Relaxed structures: Co3Au on amorphous Al2O3

The learned potential PET-MAD made the oxide and the electrode by melting and quenching. DFT then relaxed the atoms toward forces of 0.1 eV/Å.

A periodic stack of oxide and electrode (Al58Au24Co72O87), relaxed in r2SCAN:
241
Lattice="10.5 0 0 0 10.5 0 0 0 27.6481" pbc="T T T"
Al 3.153 9.568 0.028
O 8.991 2.779 0.114
O 0.874 6.982 0.332
O 4.513 0.001 0.402
Al 1.681 3.356 0.369
O 9.116 6.109 0.419
O 8.917 8.639 0.468
O 3.475 2.89 0.585
O 6.527 7.049 0.579
Al 8.683 10.482 0.603
Al 4.756 1.651 0.689
O 1.23 1.706 1.175
O 0.221 4.217 1.161
Al 5.185 6.089 1.22
O 2.058 9.394 1.317
O 3.569 6.7 1.516
Al 7.564 8.123 1.49
Al 10.489 5.938 1.657
O 7.301 9.807 1.824
O 9.349 1.027 1.882
Al 9.405 2.854 1.873
O 5.838 1.644 2.088
O 7.925 3.711 2.504
O 5.799 5.266 2.604
Al 0.519 1.098 2.708
O 1.128 6.532 2.898
Al 6.499 0.234 3.019
Al 2.023 9.602 2.992
Al 7.627 5.441 3.148
Al 2.828 6.736 3.108
O 7.336 7.338 3.071
Al 6.569 2.808 3.219
O 9.379 5.838 3.198
O 10.459 2.649 3.407
O 0.268 9.899 3.401
O 2.274 0.794 3.518
O 2.777 8.317 3.931
O 3.278 5.292 3.96
O 7.268 1.41 4.124
O 5.169 3.242 4.16
O 5.723 9.576 4.168
Al 5.078 5.043 4.329
Al 0.108 6.393 4.36
Al 6.452 7.935 4.462
O 7.043 4.946 4.75
O 5.184 6.796 4.918
Al 0.147 3.265 5.048
Al 10.467 9.608 5.109
O 0.719 4.976 5.234
Al 2.389 1.115 5.263
O 0.369 7.875 5.306
O 1.679 2.652 5.64
Al 2.529 4.929 5.581
O 4.124 1.181 5.74
Al 2.282 8.363 5.713
Al 7.838 1.465 5.849
O 9.038 2.964 5.753
O 1.583 10.066 5.822
Al 5.065 10.169 5.806
O 9.045 10.376 5.767
Al 4.933 2.809 5.875
O 7.429 8.044 5.911
O 4.123 4.354 6.15
Al 7.758 4.171 6.175
O 2.702 6.66 6.254
O 4.019 8.838 6.32
O 6.62 2.804 6.429
O 6.602 0.133 6.503
Al 4.42 7.079 6.53
Al 7.918 9.532 6.905
O 8.18 5.471 7.206
Al 7.335 6.951 7.399
O 5.615 6.736 7.717
O 7.903 8.409 8.277
Au 8.71 1.27 8.585
Au 3.28 1.862 9.021
Au 0.659 3.048 9.012
Au 5.275 0.026 9.441
Au 8.561 4.086 9.437
Au 6.11 2.602 9.493
Au 2.583 7.235 9.605
Co 9.12 9.34 9.553
Co 5.267 6.661 9.663
Co 0.439 0.492 9.78
Au 10.322 6.351 9.768
Co 2.672 9.884 9.914
Au 3.21 4.556 9.965
Co 6.847 8.535 10.111
Co 0.576 8.691 10.611
Co 7.832 6.233 10.65
Co 7.565 0.417 10.849
Co 4.561 8.56 10.839
Co 5.779 4.81 10.949
Co 9.485 2.215 11.033
Co 1.949 2.297 11.144
Co 0.319 4.228 11.359
Co 4.379 2.75 11.646
Co 7.374 3.159 11.686
Co 8.543 8.32 11.657
Co 9.692 10.397 11.819
Co 1.487 0.126 11.883
Co 3.99 0.232 11.87
Co 1.458 6.263 11.911
Co 3.948 6.334 11.931
Co 6.148 7.179 11.956
Co 2.53 8.411 11.981
Co 9.549 6.091 12.331
Co 6.101 1.395 12.531
Co 2.633 4.173 12.516
Co 6.605 9.545 12.683
Co 7.281 5.266 12.786
Co 0.429 2.417 12.893
Co 8.481 1.437 13.014
Co 5.017 4.585 13.157
Co 9.121 3.859 13.332
Au 0.228 8.329 13.281
Co 4.513 8.45 13.263
Co 2.711 1.684 13.391
Co 7.806 7.405 13.684
Co 0.772 4.745 13.835
Co 2.514 9.791 13.874
Co 0.328 0.38 13.997
Co 4.683 0.158 14.122
Co 4.74 2.524 14.156
Co 7.009 3.143 14.186
Co 5.626 6.651 14.312
Au 2.488 6.916 14.294
Au 8.649 9.668 14.608
Co 9.736 6.341 14.673
Co 6.77 0.869 14.826
Co 6.162 8.903 15.009
Au 3.019 4.234 15.132
Co 7.705 5.291 15.11
Co 8.934 1.887 15.227
Au 1.031 2.357 15.409
Co 5.577 4.531 15.499
Co 3.818 8.891 15.626
Co 9.761 4.148 15.664
Co 3.284 1.139 15.784
Co 7.797 7.483 16.03
Co 1.497 9.842 15.964
Co 10.319 8.05 16.149
Co 0.992 5.769 16.341
Co 5.549 2.332 16.386
Co 5.269 0.018 16.527
Co 10.016 0.305 16.613
Au 4.199 6.487 16.566
Co 7.639 3.467 16.69
Co 9.086 5.799 17.088
Co 2.018 7.811 17.065
Au 7.593 1.009 17.537
Co 9.8 2.569 17.457
Co 2.084 3.565 17.495
Co 4.33 4.115 17.538
Co 1.459 1.327 17.714
Au 6.003 8.258 17.718
Co 3.122 10.109 17.655
Au 6.579 5.534 17.885
Co 3.839 1.897 17.977
Au 8.628 8.985 17.983
Co 0.24 4.656 18.288
Co 2.402 5.79 18.392
Co 0.029 7.046 18.415
Au 0.763 9.551 18.641
Co 6.061 2.862 18.731
Co 8.566 4.017 18.878
Au 5.277 0.001 19.119
Au 3.595 8.216 19.192
Au 0.509 2.681 19.864
Au 2.563 0.798 20.037
O 2.566 6.037 20.351
O 10.134 7.52 20.366
O 6.224 2.087 20.532
O 8.293 4.458 20.84
O 5.372 4.621 20.765
Al 1.112 6.838 21.031
O 7.21 7.205 20.962
Al 6.93 5.502 21.054
Al 3.973 5.571 21.285
Al 8.762 8.122 21.289
O 7.761 9.603 21.288
Al 6.911 0.645 21.363
Al 9.87 4.079 21.604
Al 6.1 8.468 21.778
Al 6.14 3.219 21.941
O 0.489 5.452 22.027
O 4.522 7.212 21.962
O 5.475 10.191 22.124
O 1.706 7.947 22.303
O 7.441 1.867 22.561
O 3.241 4.724 22.684
O 6.549 4.931 22.839
O 9.353 7.863 22.986
O 4.947 2.466 23.094
Al 4.628 0.602 23.333
O 9.563 3.6 23.255
Al 3.209 7.507 23.275
Al 1.593 5.139 23.37
O 6.694 7.924 23.364
O 2.971 1.158 23.737
Al 3.267 3.084 23.663
Al 8.462 2.423 23.83
Al 0.45 7.895 23.848
Al 6.1 6.316 23.858
O 1.596 3.53 24.025
O 3.519 9.077 24.227
O 1.756 6.649 24.285
O 0.667 9.666 24.341
Al 8.193 7.939 24.429
O 4.484 6.702 24.497
Al 2.275 10.314 24.648
O 9.76 1.581 24.724
O 5.496 0.67 24.887
O 8.146 9.715 24.902
Al 5.548 2.434 25.108
O 7.281 2.715 25.104
Al 0.235 3.136 25.056
O 4.111 3.469 25.212
O 7.265 6.498 25.239
Al 9.749 10.387 25.225
O 9.797 7.735 25.439
Al 4.454 8.129 25.514
O 10.087 4.555 25.779
Al 6.683 10.218 25.842
O 5.893 8.743 26.125
O 2.288 0.009 26.403
O 1.185 2.508 26.474
Al 6.744 5.953 26.808
O 3.295 7.972 26.83
Al 7.432 2.604 26.934
Al 4.042 3.98 26.912
O 10.086 0.033 26.958
O 5.596 2.559 27
O 7.469 0.718 27.088
O 7.47 4.435 27.061
O 2.483 4.879 27.248
O 5.051 5.4 27.231
Al 9.892 7.493 27.17
Al 1.032 0.948 27.264
Al 9.256 4.492 27.252
Al 2.528 6.589 27.636

A periodic stack of oxide and electrode (Al58Au24Co72O87), relaxed in r2SCAN:
241
Lattice="10.5 0 0 0 10.5 0 0 0 27.3479" pbc="T T T"
O 9.856 0.669 0.074
O 7.06 2.2 0.275
O 2.339 1.52 0.429
O 6.767 7.294 0.449
O 2.162 9.581 0.613
Al 2.125 7.685 0.696
Al 8.189 0.941 0.86
O 4.019 7.76 0.925
Al 0.292 9.701 0.936
O 5.021 3.363 1.067
Al 6.836 3.897 1.078
O 0.165 2.903 1.253
Al 1.3 4.372 1.279
O 2.211 6.039 1.445
O 0.551 8.025 1.687
Al 2.431 0.488 1.839
O 10.259 5.162 1.873
O 6.477 5.339 2.194
Al 7.099 6.966 2.173
O 0.797 0.192 2.45
O 7.847 3.408 2.431
O 8.544 0.449 2.454
Al 4.027 3.088 2.494
Al 9.581 3.615 2.461
Al 4.385 8.025 2.623
O 2.494 3.942 2.671
Al 10.39 6.717 2.656
O 3.624 1.376 2.913
O 6.101 8.201 2.945
O 8.666 7.102 2.975
Al 2.609 5.659 3.099
Al 9.93 0.775 3.423
O 3.595 9.321 3.522
O 4.008 6.558 3.595
O 9.962 2.523 3.823
Al 6.779 4.315 3.761
O 4.945 3.736 3.864
O 1.141 6.194 3.88
O 6.018 0.1 4.442
Al 4.272 0.56 4.377
O 8.956 4.921 4.416
Al 6.327 8.9 4.584
O 6.655 5.907 4.737
Al 8.368 6.581 4.77
O 7.298 3.009 4.972
O 9.872 10.444 4.972
Al 9.037 3.348 5.118
Al 4.995 6.349 5.148
O 7.786 8.32 5.245
Al 3.285 8.741 5.3
Al 6.625 1.474 5.489
O 9.915 7.257 5.498
O 4.982 8.109 5.48
O 4.902 1.87 5.633
Al 4.189 3.484 5.596
Al 0.983 6.451 5.645
O 3.24 10.446 5.706
Al 9.365 8.915 5.756
O 2.179 7.648 5.911
O 4.263 5.124 6.074
O 2.706 2.837 6.402
O 7.834 0.833 6.539
O 9.813 2.684 6.486
Al 9.747 0.828 6.649
O 0.88 4.952 6.561
Al 2.82 1.048 7.029
O 1.035 1.121 7.032
Al 0.974 3.174 7.05
O 9.658 9.602 7.295
Co 7.439 0.865 8.412
Co 0.409 5.467 8.393
Au 8.422 6.539 8.366
Co 3.305 2.93 8.726
Au 4.342 5.434 8.664
Au 4.091 8.277 8.769
Co 1.282 0.993 9.064
Co 9.932 9.827 9.101
Co 5.247 1.762 9.233
Co 9.486 1.833 9.229
Co 3.502 0.271 9.426
Co 9.039 4.23 9.374
Co 2.163 6.739 9.419
Co 1.661 9.158 9.476
Co 0.727 3.251 9.604
Co 6.668 4.897 9.606
Co 7.295 2.667 9.726
Co 6.267 7.179 9.706
Co 10.444 7.497 9.732
Au 6.113 9.882 9.999
Co 2.539 4.575 10.295
Co 8.518 0.306 10.631
Co 8.28 8.325 10.58
Co 4.91 3.623 10.655
Co 0.275 5.346 10.706
Co 2.554 2.199 10.782
Co 8.381 5.95 10.912
Co 3.863 6.256 11.246
Co 0.288 1.292 11.309
Co 3.946 9.065 11.285
Co 9.192 2.852 11.421
Co 1.933 7.873 11.411
Co 2.044 10.422 11.389
Co 10.357 9.408 11.505
Co 7.286 3.96 11.741
Co 6.916 1.59 11.764
Co 5.87 7.984 11.848
Co 6.051 5.771 11.903
Au 4.471 1.124 12.032
Co 0.961 3.56 11.992
Co 10.178 7.126 12.081
Co 7.4 9.587 12.44
Co 3.348 3.844 12.474
Co 1.853 5.805 12.623
Co 9.442 4.759 12.864
Co 7.976 7.15 12.871
Co 8.902 0.681 13.008
Co 2.15 1.887 13.206
Co 5.556 3.27 13.178
Co 3.719 7.615 13.175
Co 2.95 9.86 13.376
Co 0.674 0.072 13.599
Co 4.55 5.516 13.613
Co 1.311 8.191 13.562
Co 5.295 9.554 13.589
Co 7.968 2.841 13.701
Co 9.493 8.835 13.683
Co 10.294 2.384 13.758
Co 6.504 1.028 14.034
Co 7.127 5.173 14.023
Co 1.114 4.237 14.239
Co 6.061 7.391 14.249
Co 10.347 6.396 14.272
Co 7.585 9.429 14.786
Au 4.047 1.045 15.001
Au 3.535 3.736 15.183
Au 2.29 6.426 15.241
Co 9.603 0.258 15.318
Co 8.313 7.092 15.273
Co 6.287 3.298 15.432
Au 9.219 4.297 15.521
Au 3.967 8.658 15.641
Au 1.31 1.691 15.772
Co 4.775 6.074 15.874
Au 0.217 8.361 15.923
Co 7.707 1.453 15.978
Co 6.039 10.306 16.25
Co 6.902 5.43 16.358
Co 1.196 4.443 16.572
Co 6.457 7.836 16.553
Co 5.37 1.903 17.214
Co 5.081 4.198 17.33
Au 8.529 9.327 17.409
Co 3.084 5.452 17.626
Au 3.306 0.207 17.657
Au 9.714 1.483 17.768
Au 2.851 2.895 17.934
Au 7.574 3.431 17.923
Au 8.389 6.481 18.124
Au 0.647 6.642 18.134
Au 3.063 7.936 18.235
Au 0.777 9.702 18.162
Co 7.127 0.86 18.29
Au 10.236 4.075 18.52
Au 5.481 6.422 18.512
Au 5.597 9.234 18.534
Al 3.199 0.361 20.214
O 7.452 0.724 20.411
O 4.552 1.595 20.354
O 7.657 8.285 20.37
O 2.081 9.58 20.568
O 2.163 1.804 20.841
O 9.931 3.256 20.823
O 4.623 4.242 20.76
O 9.882 0.453 20.864
Al 8.844 1.883 20.906
Al 8.548 9.649 20.983
O 4.71 9.758 21.005
Al 5.803 0.676 21.124
Al 3.63 2.893 21.156
Al 7.328 6.935 21.37
Al 0.653 9.87 21.423
Al 0.992 2.943 21.519
O 5.492 6.941 21.482
O 7.267 5.098 21.718
O 9.985 8.584 21.692
O 2.197 4.187 21.821
Al 5.465 5.203 21.815
Al 4.59 8.356 22.022
O 8.291 2.326 22.589
O 8.121 9.905 22.721
O 6.027 1.199 22.752
Al 8.187 4.089 22.886
O 3.882 2.681 23.021
O 7.91 7.25 23.009
O 3.174 8.321 23.123
O 1.033 10.233 23.157
O 0.668 2.488 23.256
Al 3.186 4.275 23.259
Al 9.189 8.48 23.302
O 4.741 5.156 23.482
O 5.543 8.754 23.485
Al 7.661 0.885 23.609
O 9.588 4.693 23.792
Al 1.689 8.789 23.93
Al 4.992 1.748 24.104
Al 0.4 1.021 24.177
O 0.201 7.892 24.21
Al 0.503 3.853 24.347
Al 6.842 7.907 24.261
O 7.261 4.172 24.449
Al 4.132 9.209 24.529
O 2.061 4.723 24.551
O 3.949 0.47 24.736
O 9.256 0.615 24.692
Al 5.622 4.817 25.038
O 8.231 8.66 25.047
O 6.543 0.881 25.06
O 6.446 6.534 25.351
O 2.539 9.169 25.428
O 5.033 3.109 25.489
Al 8.742 4.38 25.524
O 1.362 1.215 25.613
O 10.138 3.288 25.828
Al 0.043 7.368 25.885
O 5.237 8.751 25.952
O 9.307 6.133 26.06
Al 8.979 9.99 26.085
Al 2.568 5.316 26.187
O 4.303 5.753 26.239
Al 2.822 0.345 26.327
Al 6.035 10.296 26.352
O 1.629 6.835 26.475
Al 7.694 6.436 26.615
O 10.171 8.83 26.777
Al 5.111 7.249 26.915
Al 0.746 2.235 27.035
Al 5.336 2.278 27.04
O 1.882 3.983 27.042
O 7.523 4.7 26.975
O 4.7 0.642 27.163
O 7.551 10.101 27.205

A periodic stack of oxide and electrode (Al58Au24Co72O87), relaxed in r2SCAN:
241
Lattice="10.5 0 0 0 10.5 0 0 0 27.8926" pbc="T T T"
O 3.253 1.578 -0.002
O 8.439 8.553 0.074
O 6.099 0.127 0.42
O 0.285 10.435 0.401
O 8.322 1.808 0.478
O 5.848 7.523 0.476
Al 6.748 8.983 0.726
Al 6.592 5.978 0.771
Al 9.521 7.338 0.83
Al 9.832 1.163 1.094
Al 3.552 6.123 1.378
O 5.12 5.166 1.522
Al 1.982 8.893 1.519
Al 2.453 1.618 1.569
O 8.148 6.507 1.66
Al 7.185 0.982 1.799
O 0.523 7.758 1.798
O 0.718 1.993 2.055
O 3.398 2.944 2.207
O 3.301 7.763 2.243
O 6.178 2.287 2.33
O 2.486 10.471 2.306
O 2.249 5.343 2.379
O 7.022 9.664 2.389
O 8.948 0.853 2.631
Al 5.144 3.632 2.588
Al 1.069 6.507 3.028
Al 8.311 6.043 3.328
Al 2.609 3.896 3.515
O 10.072 5.649 3.463
Al 10.273 1.466 3.566
O 7.197 4.753 3.719
Al 2.404 0.323 4.047
O 4.265 4.401 4
Al 6.942 8.991 3.985
O 8.169 7.657 4.121
Al 3.658 7.92 4.074
O 1.769 7.531 4.298
O 5.502 7.987 4.273
O 0.672 0.149 4.424
O 2.639 2.02 4.497
O 9.845 2.82 4.534
O 3.472 9.636 4.745
O 1.552 4.582 4.796
Al 10.269 4.531 4.908
O 7.033 10.247 5.3
O 5.344 2.364 5.388
Al 7.274 4.472 5.452
Al 4.309 5.051 5.606
O 3.83 6.766 5.577
O 8.805 5.503 5.663
Al 8.674 7.297 5.788
Al 6.666 1.442 5.937
Al 3.719 2.266 5.902
Al 5.542 7.322 6.004
Al 1.333 7.585 6.018
O 10.121 8.272 5.968
O 7.794 2.856 6.122
O 5.941 5.46 6.12
Al 0.243 9.964 6.053
Al 9.522 2.44 6.329
O 9.836 0.785 6.644
O 3.326 3.905 6.573
O 7.2 7.81 6.564
Al 3.523 9.725 6.563
O 0.078 3.779 6.675
O 1.807 9.199 6.662
Al 1.653 4.552 6.754
O 4.996 8.836 6.948
O 3.462 0.917 6.992
O 1.336 6.22 6.992
Al 6.723 9.508 7.101
O 6.434 0.719 7.519
Au 8.739 9.094 8.721
Co 3.488 1.203 8.943
Au 0.66 1.432 8.868
Co 6.342 1.23 9.31
Au 9.149 3.542 9.416
Au 0.61 7.63 9.381
Au 6.51 4.09 9.464
Au 1.158 4.644 9.513
Au 3.853 4.668 9.524
Co 8.612 0.902 9.945
Au 5.669 6.756 10.042
Au 3.249 8.308 10.107
Co 2.409 2.633 10.443
Co 8.229 5.853 10.533
Co 2.18 0.246 10.639
Co 4.839 2.394 10.632
Co 7.017 9.124 10.567
Co 10.459 9.957 10.559
Co 4.526 0.031 10.693
Co 10.368 2.017 11.213
Co 9.117 8.078 11.161
Co 0.025 6.061 11.322
Co 6.544 0.62 11.587
Co 7.702 2.518 11.574
Co 2.612 6.158 11.579
Co 1.283 8.368 11.885
Co 5.089 8.582 11.939
Co 9.315 4.108 12.008
Co 8.894 0.286 12.139
Co 3.989 4.092 12.114
Co 6.68 4.725 12.081
Co 7.04 7.297 12.173
Co 3.307 1.604 12.331
Au 1.347 3.733 12.632
Co 3.163 9.709 12.607
Co 4.98 6.236 12.74
Co 5.574 2.508 12.945
Co 8.85 6.167 12.923
Au 0.915 0.402 12.957
Co 7.219 9.469 13.106
Co 5.101 0.204 13.391
Co 9.584 2.185 13.485
Co 3.237 7.587 13.512
Au 9.612 8.692 13.626
Au 0.848 6.517 13.768
Co 7.332 1.267 13.931
Co 7.674 3.635 13.867
Co 3.119 5.274 13.959
Co 3.333 2.939 14.237
Co 5.652 8.204 14.19
Co 5.391 4.385 14.33
Co 9.873 4.463 14.316
Co 6.912 6.141 14.281
Co 1.634 8.97 14.511
Co 3.087 0.578 14.663
Co 1.11 1.948 15.01
Co 9.067 6.548 15.234
Co 3.8 8.996 15.332
Co 5.226 2.199 15.407
Co 1.52 4.208 15.382
Co 4.641 6.537 15.401
Au 9.426 0.368 15.462
Co 5.855 10.408 15.514
Au 7.771 8.68 15.8
Co 9.723 2.899 15.949
Co 8.056 4.614 15.922
Co 2.282 6.653 15.892
Co 7.478 2.177 16.128
Co 0.141 8.056 16.063
Co 3.777 4.425 16.155
Co 2.95 2.261 16.49
Co 6.72 6.466 16.613
Co 10.491 5.354 16.704
Au 1.534 10.321 16.724
Co 5.969 4.221 16.806
Co 5.405 8.389 16.95
Co 3.106 8.177 17.437
Co 7.158 0.179 17.55
Co 0.823 3.19 17.563
Au 4.415 0.199 17.718
Co 2.161 5.155 17.742
Co 4.455 6.133 17.734
Co 8.933 6.729 17.721
Co 9.245 1.534 17.917
Co 8.891 3.965 17.983
Co 0.977 7.262 18.032
Au 9.764 9.406 18.131
Au 4.155 3.509 18.593
Au 6.845 2.472 18.686
Au 7.249 8.425 18.821
Au 2.189 1.499 18.882
Au 6.795 5.533 18.995
Co 4.647 8.343 19.206
Co 2.049 9.239 19.198
Au 0.152 5.23 19.41
Co 2.814 6.71 19.405
Al 8.354 9.694 20.78
O 9.366 0.697 20.948
Al 8.034 1.914 21.04
O 10.07 8.885 20.978
O 2.16 9.751 21.123
O 7.02 0.36 21.321
O 6.586 5.822 21.313
O 2.911 6.463 21.313
O 4.506 1.255 21.388
O 6.769 3.213 21.43
O 4.926 8.643 21.375
O 1.125 1.706 21.51
Al 0.438 10.394 21.545
O 9.387 5.877 21.586
Al 3.036 8.264 21.627
O 9.109 3.251 21.691
O 3.428 3.494 21.728
Al 2.838 1.697 21.793
Al 7.922 4.714 21.816
Al 5.138 2.887 21.878
Al 6.295 7.436 21.864
Al 9.467 7.591 21.933
Al 5.454 10.35 21.886
O 7.821 8.33 21.967
Al 0.194 2.959 22.34
Al 2.653 5.01 22.304
O 0.949 4.573 22.651
O 0.471 10.065 23.294
Al 10.049 5.586 23.449
O 10.412 7.343 23.426
O 2.797 8.068 23.351
O 2.796 1.266 23.522
O 5.234 2.751 23.637
O 8.158 5.194 23.58
O 5.794 7.173 23.566
O 5.208 10.334 23.613
O 3.589 5.321 23.824
O 0.196 2.355 23.997
Al 4.041 7.052 24.135
Al 1.259 0.788 24.337
Al 4.346 1.344 24.42
Al 1.034 8.502 24.353
Al 6.942 6.099 24.546
Al 4.629 4.065 24.712
O 10.396 5.086 25.174
Al 5.468 9.465 25.174
O 5.774 5.143 25.339
O 1.914 9.847 25.28
O 3.64 2.827 25.475
Al 0.072 3.2 25.575
O 1.756 7.121 25.557
O 4.372 8.049 25.6
O 7.084 9.25 25.633
O 8.146 6.729 25.718
O 10.178 8.948 25.85
O 4.683 0.388 25.906
O 1.02 1.528 26.108
Al 8.507 8.47 26.146
O 8.986 3.434 26.315
Al 8.935 5.29 26.497
Al 2.43 2.515 26.642
Al 1.208 5.744 26.58
O 1.414 3.946 26.72
Al 2.987 7.791 26.659
Al 0.923 9.944 26.751
O 5.974 2.614 27.052
Al 5.064 1.217 27.397
Al 7.577 3.077 27.362
O 10.181 6.154 27.538
O 7.55 4.858 27.679
O 2.824 6.292 27.656
O 2.271 8.998 27.697

A periodic stack of oxide and electrode (Al58Au24Co72O87), relaxed in r2SCAN:
241
Lattice="10.5 0 0 0 10.5 0 0 0 27.3369" pbc="T T T"
O 8.404 0.452 0.139
Al 5.079 5.179 0.318
O 5.482 3.388 0.535
Al 7.885 7.005 0.539
O 6.094 6.562 0.593
O 3.361 5.325 0.792
O 4.755 0.703 0.925
O 3.996 8.522 0.896
Al 2.345 7.546 1.028
Al 3.084 10.148 1.138
Al 0.953 2.111 1.2
O 0.864 6.325 1.177
Al 7.089 3.255 1.395
O 7.262 8.579 1.44
O 1.802 3.521 1.677
Al 5.551 8.08 1.748
O 1.649 9.1 1.698
Al 8.697 0.741 1.824
O 2.306 1.113 1.862
O 7.15 1.6 2.213
O 10.032 1.886 2.226
O 8.605 6.728 2.231
Al 2.314 5.125 2.333
Al 5.575 0.792 2.486
O 6.985 4.541 2.505
O 9.441 9.852 2.502
Al 10.293 6.301 2.603
O 2.833 6.823 2.642
Al 8.466 8.46 2.79
Al 2.914 2.512 2.94
O 5.49 9.604 2.947
O 3.516 4.176 3.322
O 5.46 7.061 3.297
Al 0.912 9.142 3.357
O 4.505 1.743 3.509
O 0.808 5.228 3.557
Al 6.74 5.774 3.708
O 10.217 7.776 3.669
Al 0.068 1.507 3.876
Al 3.647 7.367 4.119
O 1.624 2.287 4.169
O 2.44 8.736 4.264
O 7.72 8.46 4.429
O 0.553 10.43 4.52
Al 6.056 9.142 4.583
O 9.052 1.373 4.744
Al 4.122 4.589 4.922
O 5.789 5.039 5.043
O 8.104 5.891 4.983
O 6.191 0.317 5.207
O 3.028 5.976 5.208
Al 9.162 7.409 5.225
Al 4.897 1.69 5.305
Al 1.28 5.395 5.27
O 4.602 8.486 5.401
Al 7.583 1.359 5.704
O 6.47 2.693 5.733
Al 3.083 9.496 5.72
O 3.778 3.099 5.796
O 3.377 0.721 5.851
Al 2.141 2.208 5.893
Al 9.953 0.167 6.014
Al 7.244 4.398 6.04
O 0.191 6.579 5.973
O 1.208 3.898 6.202
O 9.773 8.862 6.265
O 0.589 1.51 6.678
O 8.771 3.63 6.72
O 8.464 0.575 6.999
O 2.087 8.82 7.005
Al 0.569 7.93 7.07
Al 10.409 3.17 7.209
Au 5.299 7.621 7.74
Au 3.88 3.233 8.231
Au 6.342 5.1 8.315
Co 8.344 3.564 8.736
Au 7.605 8.954 8.671
Co 8.148 1.016 8.807
Co 2.872 8.543 8.779
Au 2.19 5.212 9.069
Co 6.18 2.585 9.157
Au 10.444 6.887 9.177
Co 1.447 2.445 9.275
Au 3.616 0.787 9.5
Co 10.292 9.501 9.51
Co 10.4 4.194 9.728
Co 4.13 6.765 9.986
Co 6.543 7.035 10.004
Co 4.875 8.971 9.975
Co 6.335 0.285 10.094
Co 9.743 2.012 10.059
Co 4.716 4.573 10.249
Co 8.497 5.547 10.223
Co 1.971 7.311 10.614
Co 3.015 3.218 10.763
Co 8.674 7.947 10.805
Co 8.567 10.329 10.861
Co 7.631 2.198 10.97
Co 2.671 9.376 10.989
Co 6.805 4.326 11.169
Au 0.938 0.583 11.278
Co 5.265 2.128 11.287
Co 0.86 3.116 11.683
Co 0.206 8.654 11.659
Co 2.989 5.521 11.781
Co 6.503 8.641 11.786
Co 4.601 10.404 11.822
Au 0.268 5.784 11.904
Co 5.494 6.141 11.918
Co 8.95 3.932 12.135
Co 4.096 8 12.204
Co 6.817 0.478 12.426
Co 3.078 1.631 12.381
Co 7.863 6.478 12.368
Co 4.842 3.925 12.616
Au 9.251 1.393 12.884
Co 1.923 7.793 12.988
Co 8.31 9.17 13.201
Co 6.955 2.774 13.301
Co 2.639 3.736 13.369
Co 9.997 7.579 13.637
Co 2.78 10.05 13.565
Co 1.159 1.549 13.784
Co 4.96 1.566 13.794
Co 3.991 5.88 13.836
Co 5.889 7.394 13.817
Co 5.331 9.661 13.816
Co 0.271 9.825 13.768
Co 0.382 3.755 13.858
Co 6.717 5.027 13.869
Co 9.228 5.387 14.057
Co 1.463 5.936 14.402
Co 3.712 8.087 14.731
Co 7.899 7.193 14.816
Co 8.878 3.066 14.869
Au 7.209 0.7 15.035
Co 4.682 3.838 14.962
Co 3 1.958 15.052
Co 1.375 8.242 15.25
Co 9.792 0.855 15.455
Co 9.17 9.119 15.562
Co 2.465 4.254 15.675
Co 3.905 10.317 15.652
Co 1.559 0.005 15.774
Co 6.771 3.365 15.801
Co 5.962 5.877 15.914
Co 10.001 6.907 15.873
Co 0.083 4.594 16.016
Co 0.847 2.415 16.062
Co 8.268 5.167 16.136
Co 3.633 6.245 16.132
Au 5.998 8.653 16.094
Co 5.065 1.789 16.299
Co 1.537 6.384 16.916
Co 2.944 8.522 17.046
Au 9.079 3.045 17.556
Au 4.337 4.096 17.65
Au 7.957 7.479 17.597
Au 7.972 10.297 17.647
Au 2.843 1.525 17.688
Au 0.278 8.472 17.817
Co 9.871 5.716 17.938
Au 0.114 0.713 17.954
Au 1.515 3.981 18.144
Au 4.976 10.218 18.102
Au 4.965 7.042 18.195
Au 6.563 2.088 18.331
Au 6.933 4.91 18.32
O 9.731 5.998 19.79
O 0.344 0.591 20.247
O 3.207 0.55 20.34
Al 0.079 7.402 20.502
O 1.621 8.372 20.698
Al 1.728 10.162 20.701
O 8.143 1.847 20.77
Al 9.339 4.737 20.901
Al 9.82 1.696 21.065
O 0.01 3.405 21.081
O 7.624 4.492 21.096
Al 3.852 1.855 21.245
O 5.261 2.976 21.187
O 9.409 8.27 21.413
Al 6.994 2.884 21.495
O 1.162 6.04 21.453
O 6.605 7.333 21.544
O 2.902 3.347 21.615
Al 1.436 4.267 21.77
Al 2.439 7.267 21.957
O 3.742 5.949 22.053
O 3.912 8.392 22.139
Al 4.432 4.295 22.195
Al 7.884 8.483 22.189
Al 7.53 5.941 22.379
O 9.293 5.58 22.479
Al 5.112 7.08 22.53
O 1.876 10.381 22.508
O 7.323 9.992 22.722
O 4.356 0.979 22.797
O 9.787 1.128 22.8
O 5.976 5.197 22.834
Al 3.557 9.908 22.91
O 6.937 2.217 23.229
Al 8.097 0.841 23.39
O 1.092 4.532 23.467
Al 0.18 6.126 23.483
Al 0.733 0.589 23.629
O 7.864 7.365 23.623
O 1.474 7.465 23.595
Al 5.289 2.001 23.918
O 4.576 3.597 23.884
O 5.281 6.992 24.356
O 1.375 2.008 24.524
Al 5.433 5.148 24.612
O 3.478 9.3 24.57
Al 0.621 3.617 24.863
Al 1.855 8.52 25.033
O 8.372 0.605 25.13
O 10.011 5.921 25.097
Al 6.901 7.428 25.093
O 0.932 10.072 25.06
O 9.431 3.261 25.222
O 7.045 5.411 25.431
O 5.106 1.24 25.532
O 6.108 9.246 25.794
Al 4.523 9.983 25.826
Al 1.751 1.064 26.018
Al 8.6 4.708 25.979
O 4.389 4.923 26.023
O 1.251 4.564 26.264
O 8.129 8.028 26.348
Al 7.751 9.796 26.295
Al 9.011 1.845 26.378
O 1.665 7.513 26.506
O 2.98 2.515 26.687
Al 0.344 6.144 26.706
O 2.951 10.422 26.706
Al 2.869 4.285 26.762
O 0.331 1.633 26.97
Al 4.624 2.02 27.085
O 8.138 3.177 27.289
O 9.108 5.751 27.329
